Relaxed structures from a DFT study of gaseous NFBr2; name: dibromofluoroamine

They can include metastable forms and fragments. An ion may have rearranged or come apart. Learned potentials proposed many of the starting structures.

The neutral form of NFBr2 (2 Br, 1 F and 1 N atoms, singlet), relaxed in ωB97X-D3(BJ):
4
pbc="F F F"
N -0.366 -0.107 -0.336
F 0.722 -0.8 -0.863
Br 0.215 1.693 -0.221
Br -0.571 -0.787 1.421

The cation of NFBr2 (2 Br, 1 F and 1 N atoms, charge +1, doublet), relaxed in ωB97X-D3(BJ):
4
pbc="F F F"
N -0.038 -0.051 -0.093
F 0.742 -0.776 -0.873
Br -0.002 1.717 -0.377
Br -0.702 -0.89 1.343

The anion of NFBr2 (2 Br, 1 F and 1 N atoms, charge -1, doublet), relaxed in ωB97X-D3(BJ):
4
pbc="F F F"
N -0.461 -0.478 -0.296
F 0.688 -1.176 -0.596
Br 0.366 2.182 -0.694
Br -0.593 -0.528 1.586
